Relaxed structures from a DFT study of an interstitial O2 molecule in amorphous In2O3

They can include metastable forms and reference structures, such as a clean host or a free molecule. Learned potentials proposed many of the starting structures, and made any amorphous part.

A periodic cell (In72O110, net moment 2 μB), relaxed in r2SCAN:
182
Lattice="13.4645 0 0 0 13.4645 0 0 0 13.4645" pbc="T T T"
O 0.564 4.321 0.121
In 7.076 0.007 0.225
O 8.373 1.668 0.204
O 2.823 1.982 0.174
In 0.93 0.691 0.282
In 7.709 5.132 0.308
In 13.4 6.537 0.314
In 10.387 1.001 0.383
In 4.717 3.022 0.533
O 11.444 5.748 0.567
O 4.205 7.933 0.645
O 5.559 11.944 0.6
In 3.889 13.425 0.555
In 10.415 7.629 0.66
In 8.913 10.597 0.684
In 3.28 6.066 0.94
In 6.337 7.833 0.942
O 12.374 0.359 1.033
O 12.444 8.286 0.976
O 2.033 12.493 0.963
O 11.344 2.887 1.126
O 9.962 12.444 1.14
O 8.47 6.989 1.273
O 6.012 5.798 1.516
O 13.005 10.969 1.647
O 2.015 9.251 1.901
O 10.132 9.407 1.858
O 3.456 4.177 1.993
In 1.323 3.888 2.123
O 8.803 4.393 2.118
O 1.263 6.016 2.053
O 0.982 1.807 2.21
In 10.975 4.651 2.233
O 7.163 0.424 2.306
O 5.995 3.005 2.257
In 8.092 2.462 2.351
In 11.694 12.341 2.442
O 4.021 0.802 2.496
O 9.904 1.255 2.601
O 5.881 9.047 2.624
In 5.903 11.138 2.563
In 1.643 11.225 2.576
In 12.349 1.812 2.701
O 7.993 11.076 2.664
In 12.451 9.215 2.817
In 3.856 8.824 2.945
O 3.821 11.004 3.094
In 5.175 4.958 3.203
O 3.764 6.688 3.177
In 8.826 12.984 3.213
O 12.769 3.846 3.268
In 8.446 6.321 3.281
O 10.521 6.181 3.557
In 5.67 1.264 3.682
In 2.397 1.261 3.765
O 12.486 0.16 3.893
In 1.795 6.939 3.865
In 9.283 9.765 3.892
O 10.388 11.698 3.974
O 13.454 7.866 4.149
O 1.909 12.733 4.123
O 0.134 10.743 4.218
O 8.168 8.101 4.338
O 5.901 12.49 4.269
O 10.177 3.435 4.417
O 6.894 5.648 4.438
O 7.397 2.268 4.511
O 1.819 3.114 4.529
O 11.136 9.059 4.46
O 10.373 2.249 4.687
O 2.641 8.824 4.795
In 3.852 12.158 4.86
O 4.865 3.919 4.978
In 11.565 7.155 5.12
O 4.145 0.851 5.201
In 0.005 3.916 5.294
In 0.088 12.601 5.376
O 8.554 13.198 5.374
O 1.568 5.574 5.472
O 5.616 9.987 5.596
In 6.709 8.185 5.744
In 0.607 9.376 5.74
In 6.867 4.051 5.75
In 6.897 11.671 5.918
In 3.095 4.121 5.96
O 8.611 10.537 5.991
O 12.338 5.442 6.085
In 10.254 12.086 6.069
O 12.062 2.755 6.332
In 8.348 1.526 6.388
O 1.202 0.559 6.49
O 4.974 7.347 6.562
In 3.856 9.2 6.593
O 8.824 3.549 6.687
In 10.693 4.36 6.83
O 10.03 6.547 6.754
O 12.832 7.979 6.791
O 3.422 11.508 6.77
O 11.954 13.119 6.776
O 6.477 2.3 7.136
In 4.73 1.136 7.19
O 0.514 11.069 7.214
In 1.17 6.57 7.29
O 1.92 8.557 7.338
O 3.556 2.784 7.427
O 10.807 10.742 7.531
In 13.131 1.505 7.626
O 6.839 5.216 7.622
O 7.674 8.373 7.634
O 6.175 12.751 7.58
O 2.958 5.449 7.813
In 1.941 12.7 7.959
O 0.769 3.404 8.07
In 8.443 6.543 8.108
In 9.072 9.834 8.141
O 8.942 0.643 8.168
In 4.944 6.103 8.246
In 11.59 7.12 8.227
O 4.599 9.631 8.522
In 12.272 11.761 8.57
O 3.772 0.145 8.769
O 10.96 5.082 8.806
In 4.648 11.643 8.759
In 6.844 3.377 8.909
O 13.462 6.386 8.996
In 1.2 9.627 9.015
In 2.729 3.672 9.093
O 0.257 13.385 9.092
O 10.287 8.359 9.263
O 12.019 2.173 9.363
In 7.388 13.199 9.4
In 12.927 4.244 9.487
O 2.416 11.283 9.525
O 8.515 11.305 9.548
O 5.106 4.321 9.582
In 10.092 1.446 9.763
O 12.796 10.051 9.814
O 8.736 3.215 9.915
O 6.378 1.64 10.101
O 8.329 6.271 10.133
O 11.177 12.905 10.076
O 4.828 6.837 10.169
O 2.268 8.304 10.218
In 4.363 8.792 10.394
O 5.717 12.313 10.519
O 1.416 4.675 10.596
O 3.152 2.441 10.678
In 9.85 4.947 10.735
In 4.527 0.882 10.846
O 6.429 9.292 10.77
In 12.798 0.649 10.891
In 1.113 6.756 10.896
O 8.657 0.48 11.023
In 11.443 8.811 11.02
O 11.853 4.613 11.228
In 9.63 11.991 11.182
In 5.307 5.285 11.487
In 7.839 7.957 11.452
In 2.161 11.597 11.58
O 12.794 7.403 11.738
In 7.828 2.491 11.788
O 11.076 1.622 11.955
O 3.916 10.131 12.026
O 3.296 13.172 12.01
O 9.813 7.98 12.143
O 0.344 2.025 12.154
In 2.059 3.387 12.212
O 10.915 10.61 12.233
In 6.066 10.814 12.166
O 0.253 12.667 12.158
O 1.065 10.041 12.394
O 9.066 4.197 12.494
O 6.666 6.607 12.522
O 6.34 3.769 12.644
O 8.015 11.864 12.65
In 12.217 3.397 12.786
O 3.752 4.697 12.79
O 1.858 6.979 12.94
O 5.455 1.145 12.997
In 12.819 10.963 13.033
In 2.557 8.966 13.321
O 7.322 9.388 13.368

A periodic cell (In72O110, net moment 2 μB), relaxed in HSE06:
182
Lattice="13.4645 0 0 0 13.4645 0 0 0 13.4645" pbc="T T T"
O 0.552 4.317 0.104
In 7.06 0.006 0.222
O 8.356 1.654 0.184
O 2.828 1.996 0.159
In 0.934 0.698 0.263
In 7.705 5.136 0.312
In 13.373 6.553 0.318
In 10.368 0.999 0.391
In 4.715 3.037 0.528
O 11.423 5.793 0.581
O 4.195 7.897 0.593
O 5.547 11.954 0.61
In 3.889 13.444 0.551
In 10.397 7.663 0.659
In 8.847 10.607 0.715
In 3.255 6.07 0.937
In 6.306 7.827 0.942
O 12.374 0.356 1.015
O 12.426 8.288 1.011
O 2.036 12.53 0.979
O 11.353 2.889 1.107
O 9.955 12.433 1.13
O 8.468 6.981 1.281
O 6.011 5.801 1.513
O 13.001 10.982 1.656
O 10.076 9.418 1.842
O 2.048 9.294 1.889
O 3.443 4.189 1.982
In 1.312 3.894 2.08
O 8.805 4.369 2.096
O 1.242 6.008 2.06
O 0.991 1.824 2.186
In 10.961 4.65 2.201
O 7.159 0.421 2.299
In 8.074 2.457 2.341
O 5.979 2.998 2.255
In 11.672 12.344 2.422
O 4.019 0.808 2.495
O 9.877 1.248 2.568
O 5.824 9.066 2.595
In 5.873 11.145 2.566
In 1.655 11.252 2.576
In 12.37 1.803 2.658
O 7.964 11.088 2.687
In 12.492 9.223 2.829
In 3.829 8.832 2.978
O 3.806 11.012 3.141
O 12.758 3.825 3.239
In 5.176 4.959 3.194
O 3.74 6.697 3.157
In 8.82 12.989 3.207
In 8.452 6.321 3.281
O 10.502 6.114 3.591
In 5.671 1.246 3.67
In 2.4 1.278 3.737
O 12.487 0.157 3.855
In 1.792 6.906 3.879
In 9.274 9.755 3.879
O 10.377 11.692 3.958
O 0.011 7.873 4.149
O 1.905 12.766 4.118
O 0.167 10.74 4.23
O 8.14 8.102 4.34
O 5.885 12.488 4.275
O 10.188 3.27 4.395
O 6.926 5.571 4.383
O 11.127 9.023 4.407
O 7.369 2.247 4.516
O 1.807 3.097 4.549
O 10.395 2.142 4.742
O 2.654 8.788 4.825
In 3.837 12.187 4.875
O 4.854 3.991 5
In 11.575 7.143 5.1
O 4.152 0.867 5.199
In 13.448 3.915 5.25
In 0.082 12.616 5.359
O 8.564 13.203 5.373
O 1.558 5.562 5.495
O 5.623 10.009 5.639
In 6.871 4.046 5.746
In 6.755 8.267 5.808
In 0.626 9.37 5.751
In 6.902 11.693 5.916
In 3.081 4.104 5.962
O 12.3 5.42 6.022
O 8.596 10.537 5.981
In 10.253 12.073 6.043
In 8.311 1.514 6.402
O 12.101 2.777 6.358
O 1.183 0.54 6.506
O 8.848 3.526 6.633
O 5.038 7.383 6.614
In 3.871 9.199 6.611
O 11.948 13.1 6.742
In 10.701 4.352 6.843
O 10.044 6.542 6.786
O 12.851 7.947 6.771
O 3.421 11.519 6.769
O 6.462 2.31 7.146
In 4.715 1.149 7.188
O 0.52 11.06 7.208
In 1.204 6.579 7.308
O 3.553 2.794 7.438
O 1.931 8.56 7.354
O 10.799 10.761 7.519
In 13.135 1.506 7.639
O 6.866 5.205 7.627
O 6.181 12.754 7.581
O 7.731 8.384 7.669
O 2.976 5.443 7.815
In 1.93 12.691 7.957
In 8.452 6.536 8.113
O 8.902 0.657 8.182
O 0.775 3.361 8.154
In 11.608 7.114 8.221
In 9.107 9.843 8.173
In 4.962 6.086 8.25
O 4.573 9.659 8.542
In 12.278 11.754 8.552
In 4.65 11.662 8.75
O 3.77 0.148 8.758
O 10.988 5.066 8.805
In 6.839 3.36 8.92
O 0.009 6.373 8.984
In 1.221 9.633 9.025
In 2.713 3.67 9.097
O 0.244 13.377 9.082
O 10.355 8.382 9.26
O 11.996 2.153 9.367
In 7.388 13.185 9.418
In 12.927 4.238 9.505
O 2.408 11.298 9.528
O 5.147 4.337 9.598
O 8.533 11.302 9.566
In 10.084 1.421 9.756
O 12.82 10.055 9.787
O 8.725 3.201 9.915
O 6.378 1.633 10.124
O 8.405 6.305 10.134
O 11.175 12.898 10.059
O 4.831 6.836 10.163
O 2.266 8.303 10.232
In 4.374 8.786 10.392
O 5.719 12.303 10.509
O 1.422 4.696 10.61
O 3.175 2.464 10.678
In 9.851 4.911 10.723
In 4.524 0.891 10.849
O 6.434 9.275 10.793
In 12.788 0.633 10.88
In 1.102 6.765 10.906
O 8.666 0.468 11.019
In 11.463 8.84 11.021
O 11.839 4.575 11.234
In 9.643 11.993 11.192
In 5.302 5.297 11.498
In 7.848 7.954 11.465
In 2.183 11.6 11.574
O 12.785 7.412 11.733
In 7.814 2.498 11.792
O 11.088 1.586 11.972
O 3.923 10.121 12.015
O 3.318 13.165 12.009
O 0.359 2.015 12.13
O 0.279 12.684 12.149
In 2.065 3.396 12.203
O 9.799 8.092 12.166
O 10.992 10.652 12.185
In 6.059 10.805 12.166
O 1.09 10.077 12.425
O 9.031 4.205 12.473
O 6.68 6.602 12.516
O 6.328 3.776 12.649
O 8.005 11.862 12.655
In 12.235 3.349 12.767
O 3.747 4.71 12.789
O 5.449 1.148 13.006
O 1.82 6.992 12.958
In 12.847 11.005 13.042
In 2.565 8.965 13.318
O 7.272 9.4 13.399

A periodic cell (In72O110, charge -1, net moment 1 μB), relaxed in r2SCAN:
182
Lattice="13.4645 0 0 0 13.4645 0 0 0 13.4645" pbc="T T T"
O 0.556 4.333 0.11
In 7.056 0.013 0.225
O 8.355 1.667 0.195
O 2.788 1.984 0.206
In 7.696 5.123 0.302
In 13.402 6.533 0.318
In 0.869 0.712 0.351
In 10.378 1.007 0.408
In 4.707 3.02 0.54
O 11.457 5.7 0.591
O 4.197 7.939 0.639
O 5.537 11.945 0.593
In 3.859 13.433 0.554
In 10.408 7.575 0.702
In 8.921 10.581 0.674
In 3.293 6.062 0.937
In 6.325 7.831 0.928
O 12.433 8.281 0.966
O 2.006 12.508 0.976
O 12.341 0.393 1.092
O 9.977 12.41 1.109
O 11.319 2.899 1.191
O 8.423 6.998 1.258
O 5.955 5.788 1.48
O 12.991 10.967 1.653
O 2.016 9.26 1.897
O 10.127 9.386 1.867
O 3.445 4.17 2.002
O 1.293 6.033 2.029
In 1.31 3.881 2.097
O 8.773 4.423 2.099
O 7.133 0.417 2.301
O 0.926 1.807 2.271
O 5.994 3.003 2.259
In 10.981 4.662 2.339
In 8.113 2.477 2.376
In 11.684 12.352 2.448
O 4.01 0.8 2.502
O 9.847 1.207 2.575
O 5.872 9.051 2.609
In 5.895 11.143 2.552
In 1.636 11.227 2.585
O 7.986 11.062 2.652
In 12.243 1.857 2.847
In 12.43 9.214 2.809
In 3.851 8.825 2.943
O 3.818 11.004 3.1
O 12.879 3.926 3.24
In 5.174 4.956 3.201
O 3.772 6.691 3.186
In 8.793 12.968 3.21
In 8.443 6.335 3.27
O 10.54 6.417 3.391
In 5.667 1.269 3.679
In 2.383 1.261 3.767
O 12.493 0.126 3.917
In 1.794 6.932 3.857
In 9.287 9.76 3.892
O 10.37 11.699 3.969
O 13.454 7.871 4.133
O 1.916 12.731 4.137
O 0.149 10.741 4.223
O 8.152 8.11 4.337
O 5.904 12.479 4.271
O 10.304 3.772 4.351
O 6.899 5.648 4.428
O 7.415 2.272 4.492
O 10.615 2.467 4.499
O 11.158 9.118 4.496
O 1.849 3.09 4.594
O 2.64 8.818 4.797
In 3.855 12.16 4.868
O 4.881 3.917 4.979
In 11.559 7.183 5.094
O 4.158 0.847 5.208
In 0.03 3.942 5.273
In 0.096 12.59 5.393
O 8.551 13.185 5.37
O 1.595 5.579 5.477
O 5.618 9.982 5.606
In 6.888 4.039 5.734
In 0.607 9.37 5.737
In 6.708 8.181 5.756
In 6.904 11.667 5.921
In 3.117 4.107 5.98
O 12.341 5.472 6.042
O 8.615 10.53 6
In 10.262 12.084 6.065
In 8.452 1.554 6.319
O 12.138 2.781 6.354
O 1.215 0.539 6.511
O 4.972 7.346 6.572
In 3.854 9.2 6.596
In 10.681 4.341 6.686
O 10.021 6.549 6.698
O 8.8 3.555 6.761
O 12.839 7.981 6.793
O 3.422 11.496 6.775
O 11.958 13.116 6.796
O 6.517 2.259 7.101
In 4.759 1.124 7.195
O 0.512 11.059 7.23
In 1.184 6.573 7.292
O 1.922 8.558 7.342
O 3.617 2.793 7.459
O 10.809 10.748 7.54
In 13.151 1.499 7.64
O 6.831 5.216 7.599
O 7.684 8.355 7.638
O 6.17 12.722 7.588
O 2.963 5.439 7.825
In 1.943 12.691 7.98
O 8.959 0.637 8.133
O 0.802 3.366 8.119
In 8.457 6.513 8.078
In 9.084 9.818 8.141
In 11.588 7.071 8.191
In 4.95 6.091 8.252
O 4.593 9.62 8.532
In 12.267 11.766 8.59
O 10.951 5.046 8.737
O 3.778 0.137 8.771
In 4.647 11.63 8.772
In 6.867 3.35 8.865
O 13.463 6.361 8.985
In 1.183 9.625 9.017
In 2.739 3.661 9.111
O 0.261 13.379 9.123
O 10.308 8.331 9.247
O 12.019 2.155 9.371
In 7.397 13.195 9.374
In 12.913 4.225 9.472
O 2.41 11.274 9.54
O 8.519 11.293 9.546
O 5.147 4.311 9.579
In 10.089 1.437 9.74
O 12.789 10.056 9.835
O 8.735 3.199 9.908
O 6.377 1.624 10.074
O 8.335 6.27 10.107
O 11.174 12.905 10.097
O 4.775 6.814 10.177
O 2.248 8.301 10.216
In 4.348 8.779 10.402
O 5.726 12.304 10.518
O 1.416 4.665 10.603
O 3.165 2.438 10.701
In 9.848 4.934 10.697
In 4.536 0.873 10.845
O 6.418 9.269 10.775
In 12.78 0.666 10.921
In 1.112 6.737 10.893
O 8.653 0.475 11
In 11.435 8.783 11.022
O 11.839 4.597 11.211
In 9.617 11.99 11.19
In 5.303 5.263 11.484
In 7.846 7.943 11.452
In 2.127 11.612 11.591
O 12.794 7.383 11.735
In 7.839 2.492 11.78
O 11.053 1.642 11.978
O 3.904 10.127 12.023
O 3.299 13.161 12.004
O 0.306 2.036 12.2
In 2.035 3.371 12.219
O 9.815 7.95 12.164
O 10.893 10.587 12.227
In 6.059 10.808 12.162
O 0.221 12.673 12.19
O 1.048 10.047 12.404
O 9.059 4.21 12.47
O 6.658 6.596 12.504
O 6.337 3.755 12.642
O 7.998 11.866 12.651
In 12.16 3.444 12.839
O 3.745 4.681 12.791
O 1.86 6.979 12.929
O 5.428 1.146 12.998
In 12.789 10.953 13.04
In 2.545 8.965 13.316
O 7.321 9.386 13.358

A periodic cell (In72O110, charge -1, net moment 1 μB), relaxed in HSE06:
182
Lattice="13.4645 0 0 0 13.4645 0 0 0 13.4645" pbc="T T T"
O 0.542 4.331 0.089
In 7.04 0.012 0.227
O 8.339 1.653 0.175
O 2.795 1.996 0.192
In 0.867 0.713 0.337
In 7.691 5.126 0.302
In 13.372 6.547 0.32
In 10.358 1.007 0.419
In 4.703 3.034 0.535
O 11.436 5.744 0.609
O 4.188 7.9 0.589
O 5.526 11.954 0.605
In 3.857 13.451 0.552
In 10.389 7.608 0.698
In 8.858 10.594 0.709
In 3.263 6.065 0.934
In 6.296 7.825 0.927
O 12.417 8.288 0.991
O 2.008 12.541 0.996
O 12.337 0.394 1.083
O 9.97 12.403 1.107
O 11.329 2.901 1.174
O 8.416 6.996 1.257
O 5.961 5.792 1.485
O 12.986 10.978 1.663
O 2.05 9.301 1.885
O 10.074 9.394 1.853
O 3.427 4.182 1.993
O 1.274 6.032 2.029
In 1.295 3.891 2.052
O 8.767 4.405 2.072
O 0.938 1.822 2.245
O 7.126 0.415 2.297
O 5.971 2.996 2.259
In 10.965 4.658 2.313
In 8.088 2.479 2.376
In 11.666 12.354 2.434
O 4.005 0.803 2.503
O 9.809 1.208 2.551
O 5.817 9.067 2.582
In 5.867 11.146 2.558
In 1.648 11.252 2.59
O 7.958 11.074 2.677
In 12.27 1.849 2.808
In 12.466 9.22 2.817
In 3.824 8.83 2.976
O 3.805 11.008 3.15
O 12.887 3.915 3.208
In 5.171 4.958 3.193
O 3.747 6.698 3.169
In 8.785 12.974 3.209
In 8.437 6.341 3.261
O 10.515 6.374 3.419
In 5.664 1.249 3.668
In 2.383 1.275 3.74
O 12.505 0.118 3.882
In 1.787 6.898 3.869
In 9.28 9.752 3.883
O 10.358 11.696 3.957
O 0.009 7.878 4.13
O 1.917 12.761 4.136
O 0.185 10.737 4.237
O 10.335 3.702 4.303
O 8.123 8.115 4.34
O 5.891 12.477 4.278
O 6.927 5.575 4.375
O 7.382 2.253 4.497
O 10.683 2.444 4.454
O 11.153 9.094 4.452
O 1.835 3.06 4.629
O 2.651 8.782 4.827
In 3.843 12.187 4.885
O 4.866 3.988 5.001
In 11.565 7.177 5.075
O 4.169 0.86 5.211
In 0.011 3.937 5.233
In 0.094 12.6 5.38
O 8.562 13.192 5.37
O 1.583 5.564 5.498
In 6.884 4.036 5.731
In 0.625 9.362 5.747
O 5.625 10.006 5.651
In 6.751 8.264 5.818
In 6.908 11.69 5.921
In 3.102 4.086 5.987
O 12.298 5.448 5.965
O 8.601 10.534 5.994
In 10.263 12.074 6.043
In 8.412 1.543 6.333
O 12.177 2.804 6.389
O 1.198 0.517 6.531
O 5.034 7.382 6.624
In 3.868 9.2 6.615
O 8.82 3.536 6.697
In 10.692 4.326 6.694
O 10.034 6.542 6.729
O 12.86 7.943 6.772
O 3.422 11.505 6.777
O 11.956 13.096 6.767
O 6.503 2.272 7.115
In 4.747 1.134 7.196
O 0.519 11.047 7.226
In 1.218 6.58 7.308
O 1.933 8.559 7.357
O 3.619 2.8 7.473
O 10.803 10.766 7.529
O 6.855 5.204 7.607
O 6.177 12.726 7.593
In 13.155 1.495 7.654
O 7.74 8.367 7.67
O 2.98 5.431 7.824
In 1.934 12.678 7.981
O 8.922 0.645 8.143
In 8.464 6.506 8.08
O 0.809 3.317 8.202
In 11.604 7.061 8.185
In 9.119 9.827 8.17
In 4.966 6.076 8.255
O 4.569 9.646 8.553
In 12.275 11.757 8.574
O 10.979 5.027 8.733
O 3.778 0.137 8.763
In 4.651 11.647 8.765
In 6.855 3.335 8.881
O 0.009 6.343 8.97
In 1.204 9.629 9.026
In 2.729 3.658 9.118
O 0.249 13.367 9.117
O 10.373 8.351 9.24
O 11.998 2.131 9.378
In 7.397 13.181 9.392
In 12.912 4.214 9.485
O 2.402 11.286 9.546
O 5.178 4.326 9.595
O 8.536 11.289 9.563
In 10.081 1.41 9.729
O 12.812 10.055 9.808
O 8.724 3.182 9.903
O 6.376 1.617 10.1
O 8.409 6.298 10.105
O 11.171 12.895 10.081
O 4.793 6.816 10.168
O 2.248 8.293 10.225
In 4.359 8.771 10.402
O 5.729 12.293 10.511
O 1.425 4.682 10.615
O 3.186 2.454 10.704
In 9.849 4.896 10.681
O 6.425 9.254 10.799
In 12.771 0.646 10.914
In 4.533 0.877 10.851
In 1.1 6.744 10.902
O 8.664 0.463 10.994
In 11.45 8.807 11.019
O 11.826 4.555 11.214
In 9.629 11.99 11.2
In 5.296 5.275 11.495
In 7.852 7.936 11.46
In 2.145 11.613 11.587
O 12.781 7.388 11.726
In 7.826 2.497 11.783
O 11.067 1.605 12
O 3.912 10.114 12.014
O 3.318 13.151 12.006
O 0.322 2.021 12.18
In 2.04 3.375 12.21
O 9.8 8.048 12.18
O 10.964 10.623 12.182
In 6.054 10.8 12.165
O 0.241 12.684 12.188
O 9.023 4.216 12.444
O 1.072 10.077 12.432
O 6.669 6.591 12.498
O 6.324 3.76 12.646
O 7.991 11.867 12.659
In 12.181 3.389 12.818
O 3.739 4.693 12.791
O 1.821 6.993 12.943
O 5.421 1.148 13.007
In 12.815 10.98 13.05
In 2.554 8.962 13.314
O 7.272 9.402 13.392

A periodic cell (In72O110, charge -2), relaxed in r2SCAN:
182
Lattice="13.4645 0 0 0 13.4645 0 0 0 13.4645" pbc="T T T"
O 0.538 4.351 0.048
O 7.172 9.559 0.105
O 2.639 1.971 0.225
In 7.025 0.105 0.291
In 7.787 5.148 0.342
In 13.396 6.511 0.339
In 0.77 0.821 0.364
O 8.462 1.668 0.382
In 4.811 3.098 0.482
O 11.456 5.602 0.479
In 3.781 0.033 0.609
In 10.512 1.037 0.627
O 4.168 7.949 0.591
In 8.869 10.652 0.734
O 5.511 12.036 0.651
O 12.329 13.383 0.743
In 3.305 6.044 0.881
In 10.339 7.59 0.87
In 6.317 7.818 0.949
O 1.904 12.562 0.967
O 12.361 8.121 1.103
O 11.531 2.8 1.305
O 5.841 5.718 1.333
O 8.38 6.958 1.416
O 9.864 12.539 1.353
O 12.986 10.89 1.711
O 3.413 4.14 1.901
O 1.95 9.216 1.906
O 10.11 9.486 1.894
O 1.261 5.974 2.035
In 1.251 3.838 2.071
O 8.869 4.389 2.165
O 0.747 1.816 2.349
O 5.986 3.012 2.287
In 11.044 4.675 2.278
O 7.162 0.488 2.373
In 8.111 2.495 2.505
In 5.87 11.068 2.542
In 11.663 12.245 2.525
O 3.91 0.824 2.581
In 1.619 11.227 2.558
O 5.818 8.979 2.663
O 7.954 11.074 2.752
In 3.791 8.794 2.948
In 12.531 9.139 2.864
O 9.98 1.383 2.961
In 5.096 4.956 3.143
O 3.711 6.656 3.127
O 3.769 10.965 3.09
O 12.808 4.044 3.335
O 10.607 6.423 3.326
In 8.814 12.988 3.254
In 12.121 1.979 3.39
In 8.509 6.257 3.482
In 5.599 1.25 3.727
O 12.623 0.049 3.806
In 2.255 1.246 3.855
In 1.765 6.855 3.874
In 9.326 9.813 3.965
O 10.373 11.758 4.134
O 1.895 12.693 4.139
O 13.443 7.78 4.221
O 0.204 10.654 4.239
O 5.819 12.437 4.232
O 6.689 5.781 4.349
O 8.215 8.131 4.358
O 7.358 2.273 4.538
O 11.203 9.124 4.471
O 1.834 3.141 4.579
O 2.644 8.721 4.83
O 4.793 3.899 4.944
In 3.814 12.17 4.875
In 11.429 7.228 5.229
O 4.181 0.839 5.343
O 8.931 4.293 5.267
O 8.359 13.128 5.306
In 0.061 4.067 5.39
In 0.025 12.467 5.387
O 12.04 2.534 5.603
O 1.622 5.598 5.586
O 5.612 9.891 5.573
In 6.766 4.124 5.666
In 6.742 8.11 5.747
O 9.206 5.694 5.81
In 0.668 9.303 5.763
In 6.832 11.589 5.875
O 12.087 5.416 6.039
In 3.093 4.039 6.06
O 8.571 10.498 6.078
In 8.304 1.444 6.314
In 10.043 12.159 6.296
O 1.141 0.538 6.373
In 10.668 4.075 6.625
O 4.985 7.279 6.556
In 3.897 9.159 6.6
O 3.367 11.418 6.755
O 11.878 13.139 6.757
O 13.023 7.888 6.873
O 10.169 7.725 6.96
O 6.573 2.397 7.051
O 0.479 11.08 7.183
In 4.859 1.119 7.373
In 12.979 1.484 7.353
O 9.624 2.553 7.427
In 1.311 6.601 7.411
O 2.011 8.585 7.418
O 6.065 12.607 7.543
O 3.56 2.737 7.565
O 0.416 3.51 7.565
O 6.95 5.09 7.616
O 10.808 10.755 7.603
O 7.565 8.201 7.718
O 8.891 0.061 7.9
O 3.094 5.441 7.905
In 8.672 6.43 7.889
In 1.889 12.726 7.908
In 9.188 9.569 8.085
In 5.158 6.169 8.281
In 11.662 7.314 8.369
O 10.588 5.323 8.507
O 4.588 9.555 8.576
In 12.282 11.767 8.596
O 3.667 0.066 8.766
In 4.535 11.573 8.759
In 6.886 3.267 8.955
O 13.455 6.303 9.026
O 0.203 13.456 8.982
In 1.218 9.611 9.066
In 9.969 1.384 9.223
O 11.978 2.192 9.193
In 3.146 3.782 9.286
In 12.997 4.178 9.344
In 7.348 12.931 9.309
O 6.08 1.353 9.472
O 2.369 11.288 9.525
O 10.377 8.42 9.599
O 8.548 11.116 9.614
O 5.239 4.316 9.658
O 12.828 10.066 9.833
O 8.728 3.213 9.957
O 8.315 6.342 10.017
O 11.147 13.033 10.024
O 4.843 6.783 10.221
O 2.242 8.25 10.28
O 1.457 4.573 10.473
In 4.369 8.744 10.469
O 5.689 12.209 10.521
In 9.848 5.047 10.559
O 8.619 0.548 10.757
In 4.55 0.779 10.818
In 12.736 0.787 10.781
O 3.193 2.375 10.759
In 1.081 6.677 10.918
O 6.405 9.257 10.912
O 11.841 4.593 10.99
In 9.61 12.066 11.148
In 7.965 7.984 11.337
In 11.512 8.953 11.281
In 5.505 5.297 11.562
In 2.129 11.634 11.581
O 12.797 7.386 11.786
In 8.577 2.506 11.95
O 3.848 10.118 12.032
O 0.361 12.856 11.966
O 10.78 1.846 12.125
O 0.122 2.135 12.147
O 3.417 13.08 12.053
In 1.98 3.334 12.204
In 6.013 10.838 12.245
O 10.984 10.84 12.275
O 9.775 8.214 12.386
O 9.337 4.423 12.512
O 6.83 6.664 12.525
O 0.962 10.185 12.514
O 6.603 3.742 12.616
O 3.818 4.638 12.697
O 8.03 11.994 12.692
In 11.99 3.607 12.815
O 1.853 6.948 12.924
O 5.383 1.211 13.04
In 12.826 11.423 13.133
In 2.462 8.977 13.308
